Relaxed structures: In0.375Ga0.625As/In0.8125Ga0.1875P on In0.375Ga0.625As(001)

Each layer is strained to the substrate's lattice, and an alloy is one quasirandom cell.

A superlattice of the two layers (As24Ga20In28P24), relaxed in r2SCAN:
96
Lattice="8.2222 0 0 0 8.2222 0 0 0 34.8049" pbc="T T T"
Ga 4.136 4.165 0.682
Ga 8.195 4.172 0.668
Ga 4.138 8.159 0.702
In 8.197 8.163 0.684
As 2.054 4.23 2.026
As 6.167 4.205 2.081
As 2.16 8.104 2.138
As 6.063 8.124 2.195
In 2.097 2.093 3.547
In 6.13 2.092 3.61
Ga 2.092 6.126 3.585
Ga 6.135 6.125 3.604
As 0.007 6.161 4.931
As 4.108 6.062 5.049
As 0.02 2.049 5.094
As 4.095 2.163 5.213
In 0.008 4.148 6.605
Ga 4.109 4.151 6.615
In 0.009 8.175 6.61
In 4.109 8.186 6.611
As 2.16 4.133 8.106
As 6.068 4.131 8.098
As 2.06 8.218 8.218
As 6.169 8.218 8.209
Ga 2.093 2.097 9.531
Ga 6.135 2.096 9.528
Ga 2.092 6.142 9.528
Ga 6.135 6.142 9.525
As 0.004 6.075 10.832
As 0.004 2.164 10.871
As 4.112 6.168 10.939
As 4.114 2.059 10.978
Ga 0.006 4.147 12.32
Ga 4.11 4.14 12.339
In 0.008 8.206 12.344
Ga 4.11 8.195 12.349
As 2.055 4.182 13.718
As 6.172 4.193 13.699
As 2.167 8.149 13.831
As 6.063 8.138 13.811
Ga 2.093 6.128 15.22
Ga 6.134 6.128 15.212
In 2.098 2.091 15.307
In 6.133 2.091 15.253
As 8.22 6.175 16.545
As 4.118 6.049 16.661
As 8.2 2.033 16.802
As 4.144 2.169 16.914
In 8.197 4.184 18.237
In 4.133 8.146 18.245
Ga 4.132 4.185 18.285
In 8.191 8.133 18.294
P 2.146 4.151 19.591
P 6.074 4.242 19.69
P 2.073 8.194 19.711
P 6.135 8.085 19.812
In 2.095 2.098 21.098
In 6.129 2.088 21.104
In 2.086 6.131 21.169
Ga 6.121 6.123 21.169
P 0.002 2.06 22.531
P 8.115 6.148 22.489
P 4.11 2.156 22.648
P 4.204 6.064 22.606
Ga 4.128 4.117 24.002
In 8.204 4.115 24.002
In 4.125 8.212 24.007
In 8.2 8.206 24.002
P 2.158 4.119 25.364
P 6.061 4.105 25.391
P 6.154 0.002 25.511
P 2.061 8.217 25.48
In 2.096 2.095 26.932
In 6.127 2.094 26.938
In 2.094 6.129 26.925
In 6.124 6.126 26.932
P 8.213 2.073 28.376
P 8.221 6.145 28.356
P 4.123 2.15 28.499
P 4.108 6.07 28.48
In 8.197 8.209 29.839
Ga 4.122 4.121 29.851
In 8.2 4.12 29.871
In 4.126 8.211 29.882
P 2.167 4.097 31.197
P 2.039 0.018 31.311
P 6.046 4.191 31.279
P 6.172 8.129 31.394
In 2.084 6.132 32.701
Ga 6.123 6.125 32.697
In 2.093 2.095 32.763
In 6.13 2.086 32.752
P 8.114 6.053 34.025
P 4.207 6.165 34.135
P 8.218 2.168 34.202
P 4.117 2.048 34.311
